Relaxed structures: P63/mmc Zr(10-10) on I-42d CuAlSe2(110)

8 cells of Zr(10-10) on 3 of CuAlSe2(110), with [2-42-3] along [1-10]; the film is strained by +2.8% and −4.8% in the plane and +0.9% along its normal. The learned potential PET-MAD placed the film on the substrate, for up to three pairs of terminations. DFT then relaxed up to 6 Å on each side of the interface, with the rest of the substrate held and the rest of the film rigid, and the same atoms of each slab alone.

The interface (Al36Cu36Se72Zr80), relaxed in r2SCAN+rVV10:
224
Lattice="4.59 6.4109 0 -15.7264 6.4109 0 0 0 50.4" pbc="T T F"
Se -3.34 2.434 7.176
Se -12.294 8.845 7.176
Se -5.522 8.845 7.176
Se -7.859 5.699 7.572
Se -1.087 5.699 7.572
Se -10.041 12.11 7.572
Cu -8.258 3.404 8.183
Cu -1.486 3.404 8.183
Al -12.653 6.84 8.217
Al -5.881 6.84 8.217
Al 0.891 6.84 8.217
Cu -10.44 9.815 8.183
Cu -4.232 2.913 9.319
Cu -13.186 9.324 9.319
Cu -6.414 9.324 9.319
Se -11.206 5.476 9.509
Se -4.434 5.477 9.509
Se 2.338 5.477 9.509
Al -9 6.397 9.524
Al -2.228 6.397 9.524
Al 4.545 6.397 9.524
Se 0.108 2.388 9.58
Se -8.847 8.799 9.58
Se -2.075 8.799 9.58
Cu -12.331 6.386 11.432
Cu -5.559 6.386 11.432
Cu 1.213 6.386 11.432
Se -3.317 2.397 11.514
Al -7.829 3.22 11.49
Al -1.056 3.22 11.49
Se -7.846 5.612 11.505
Se -1.074 5.612 11.505
Se -12.271 8.808 11.514
Se -5.499 8.808 11.514
Al -10.011 9.631 11.49
Se -10.028 12.023 11.505
Cu 0 0 13.468
Se 0.033 2.411 13.46
Al -4.477 3.205 13.468
Al 2.295 3.206 13.468
Se -11.226 5.603 13.476
Se -4.454 5.603 13.476
Se 2.318 5.603 13.476
Cu -8.954 6.411 13.468
Cu -2.182 6.411 13.468
Se -8.921 8.822 13.46
Se -2.149 8.822 13.46
Al -6.659 9.616 13.468
Se -3.362 2.397 15.431
Cu -7.863 3.205 15.439
Cu -1.091 3.206 15.439
Se -7.83 5.616 15.447
Se -1.058 5.616 15.447
Al -12.34 6.411 15.439
Al -5.568 6.411 15.439
Al 1.204 6.411 15.439
Se -12.317 8.809 15.431
Se -5.545 8.809 15.431
Cu -10.045 9.616 15.439
Se -10.012 12.027 15.447
Al 0 0 17.411
Se 0.023 2.397 17.419
Cu -4.477 3.205 17.411
Cu 2.295 3.206 17.411
Se -11.216 5.616 17.402
Se -4.444 5.616 17.402
Se 2.328 5.616 17.402
Al -8.954 6.411 17.411
Al -2.182 6.411 17.411
Se -8.931 8.809 17.419
Se -2.159 8.809 17.419
Cu -6.659 9.616 17.411
Se -3.353 2.411 19.39
Al -7.863 3.205 19.382
Al -1.091 3.206 19.382
Se -7.84 5.603 19.374
Se -1.068 5.603 19.374
Cu -12.34 6.411 19.382
Cu -5.568 6.411 19.382
Cu 1.204 6.411 19.382
Se -12.307 8.822 19.39
Se -5.535 8.822 19.39
Al -10.045 9.616 19.382
Se -10.022 12.014 19.374
Se 0.033 2.411 21.345
Se -8.921 8.822 21.345
Se -2.149 8.822 21.345
Cu 0 0 21.353
Al -4.477 3.205 21.353
Al 2.295 3.206 21.353
Se -11.226 5.603 21.361
Se -4.454 5.603 21.361
Se 2.318 5.603 21.361
Cu -8.954 6.411 21.353
Cu -2.182 6.411 21.353
Al -6.659 9.616 21.353
Se -3.362 2.397 23.316
Cu -7.863 3.205 23.324
Cu -1.091 3.206 23.324
Se -7.83 5.616 23.332
Se -1.058 5.616 23.332
Al -12.34 6.411 23.324
Al -5.568 6.411 23.324
Al 1.204 6.411 23.324
Se -12.317 8.809 23.316
Se -5.545 8.809 23.316
Cu -10.045 9.616 23.324
Se -10.012 12.027 23.332
Se 0.079 2.348 25.235
Se -4.45 5.633 25.249
Al -9.055 6.436 25.222
Al -2.214 6.449 25.225
Cu 2.305 3.238 25.259
Se 2.395 5.632 25.306
Se -8.94 8.829 25.32
Se -2.128 8.82 25.327
Cu -6.665 9.62 25.315
Cu -4.419 3.212 25.356
Se -11.302 5.653 25.383
Al -15.63 6.372 25.379
Se -7.768 5.508 26.987
Se -0.884 5.598 26.983
Cu -5.707 6.775 27.008
Al -1.064 3.205 27.13
Cu 1.339 6.583 27.229
Se -12.398 8.867 27.257
Al -3.322 9.52 27.285
Al -10.145 9.62 27.259
Se -3.317 2.549 27.395
Se -5.655 9.087 27.5
Se -9.979 12.026 27.465
Cu -12.21 6.441 27.65
Se -4.42 5.709 28.741
Cu -1.798 5.816 29.135
Se 0.106 2.68 29.171
Cu -8.201 6.149 29.188
Se -9.068 8.726 29.212
Al -12.845 10.188 29.304
Se -2.337 9.035 29.509
Se 1.508 5.939 29.617
Al -3.249 3.74 29.712
Se -10.903 5.769 29.71
Al -6.199 7.804 29.726
Cu -10.925 11.809 29.87
Zr -9.148 3.867 30.679
Zr -0.267 7.67 30.796
Zr -6.068 5.052 30.891
Zr -1.505 1.399 30.982
Zr -7.822 10.253 31.036
Zr -3.357 6.694 31.056
Zr -0.626 4.494 31.285
Zr -13.973 8.365 31.258
Zr -10.967 9.333 31.279
Zr -8.654 7.104 31.553
Zr 2.408 4.87 32.047
Zr -11.611 6.535 32.305
Zr -5.858 8.086 32.346
Zr -3.426 3.438 32.377
Zr -10.259 12.149 32.433
Zr -2.353 9.067 32.507
Zr -0.125 2.07 33.631
Zr -9.176 9.52 33.731
Zr -1.49 6.416 33.797
Zr -7.773 5.067 33.886
Zr -4.664 5.734 33.883
Zr 1.59 7.271 33.867
Zr -12.515 8.951 33.947
Zr -6.203 10.586 33.956
Zr 0.91 4.543 34.939
Zr -5.357 2.909 34.979
Zr -13.3 6.167 34.99
Zr -10.188 6.973 34.974
Zr -3.866 8.534 34.965
Zr -11.693 11.767 34.988
Zr -2.307 3.712 35.081
Zr -6.97 7.768 35.09
Zr -1.439 1.341 36.782
Zr -9.302 4.547 36.782
Zr -6.189 5.348 36.782
Zr -3.076 6.149 36.782
Zr 0.038 6.951 36.782
Zr -14.052 8.554 36.782
Zr -10.939 9.355 36.782
Zr -7.826 10.156 36.782
Zr -3.808 3.345 37.757
Zr -0.695 4.147 37.757
Zr 2.418 4.948 37.757
Zr -11.672 6.551 37.757
Zr -8.558 7.352 37.757
Zr -5.445 8.154 37.757
Zr -2.332 8.955 37.757
Zr -10.195 12.16 37.757
Zr 0.117 1.739 39.586
Zr -7.746 4.945 39.586
Zr -4.633 5.746 39.586
Zr -1.52 6.548 39.586
Zr 1.593 7.349 39.586
Zr -12.496 8.952 39.586
Zr -9.383 9.753 39.586
Zr -6.27 10.554 39.586
Zr -5.369 2.941 40.553
Zr -2.256 3.742 40.553
Zr 0.857 4.544 40.553
Zr -13.233 6.146 40.553
Zr -10.119 6.948 40.553
Zr -7.006 7.749 40.553
Zr -3.893 8.551 40.553
Zr -11.756 11.756 40.553
Zr -1.451 1.339 42.333
Zr -9.315 4.545 42.333
Zr -6.201 5.346 42.333
Zr -3.088 6.147 42.333
Zr 0.025 6.949 42.333
Zr -14.064 8.551 42.333
Zr -10.951 9.353 42.333
Zr -7.838 10.154 42.333
Zr -3.818 3.343 43.277
Zr -0.705 4.145 43.277
Zr 2.409 4.946 43.277
Zr -11.681 6.549 43.277
Zr -8.568 7.35 43.277
Zr -5.455 8.151 43.277
Zr -2.341 8.953 43.277
Zr -10.204 12.158 43.277

The strained slab of P63/mmc Zr(10-10) alone (Zr80), relaxed in r2SCAN+rVV10:
80
Lattice="4.59 6.4109 0 -15.7264 6.4109 0 0 0 25.6" pbc="T T F"
Zr -1.529 1.402 6.815
Zr -9.37 4.599 6.809
Zr -6.051 5.263 6.799
Zr -3.155 6.203 6.807
Zr 0.184 6.861 6.797
Zr -13.891 8.461 6.796
Zr -11.021 9.414 6.813
Zr -7.671 10.07 6.798
Zr -3.79 3.337 7.695
Zr -0.671 4.145 7.72
Zr 2.442 4.934 7.694
Zr -11.639 6.535 7.693
Zr -8.524 7.355 7.721
Zr -5.418 8.141 7.693
Zr -2.306 8.947 7.72
Zr -10.161 12.166 7.72
Zr 0.139 1.74 9.475
Zr -7.723 4.943 9.477
Zr -4.612 5.741 9.529
Zr -1.497 6.544 9.478
Zr 1.611 7.341 9.529
Zr -12.473 8.939 9.53
Zr -9.36 9.754 9.475
Zr -6.245 10.543 9.53
Zr -5.352 2.939 10.504
Zr -2.231 3.738 10.499
Zr 0.875 4.542 10.502
Zr -13.214 6.145 10.502
Zr -10.091 6.944 10.499
Zr -6.988 7.747 10.505
Zr -3.866 8.548 10.502
Zr -11.728 11.752 10.496
Zr -1.415 1.333 12.329
Zr -9.278 4.538 12.329
Zr -6.164 5.34 12.329
Zr -3.051 6.141 12.329
Zr 0.062 6.943 12.329
Zr -14.028 8.545 12.329
Zr -10.914 9.347 12.329
Zr -7.801 10.148 12.329
Zr -3.784 3.337 13.304
Zr -0.671 4.138 13.304
Zr 2.443 4.94 13.304
Zr -11.647 6.543 13.304
Zr -8.534 7.344 13.304
Zr -5.42 8.145 13.304
Zr -2.307 8.947 13.304
Zr -10.17 12.152 13.304
Zr 0.141 1.731 15.133
Zr -7.722 4.937 15.133
Zr -4.609 5.738 15.133
Zr -1.495 6.539 15.133
Zr 1.618 7.341 15.133
Zr -12.472 8.943 15.133
Zr -9.358 9.745 15.133
Zr -6.245 10.546 15.133
Zr -5.345 2.933 16.1
Zr -2.232 3.734 16.1
Zr 0.882 4.536 16.1
Zr -13.208 6.138 16.1
Zr -10.095 6.939 16.1
Zr -6.981 7.741 16.1
Zr -3.868 8.542 16.1
Zr -11.731 11.748 16.1
Zr -1.427 1.331 17.88
Zr -9.29 4.536 17.88
Zr -6.177 5.338 17.88
Zr -3.063 6.139 17.88
Zr 0.05 6.94 17.88
Zr -14.04 8.543 17.88
Zr -10.927 9.345 17.88
Zr -7.813 10.146 17.88
Zr -3.793 3.335 18.824
Zr -0.68 4.136 18.824
Zr 2.433 4.938 18.824
Zr -11.657 6.54 18.824
Zr -8.543 7.342 18.824
Zr -5.43 8.143 18.824
Zr -2.317 8.944 18.824
Zr -10.18 12.15 18.824
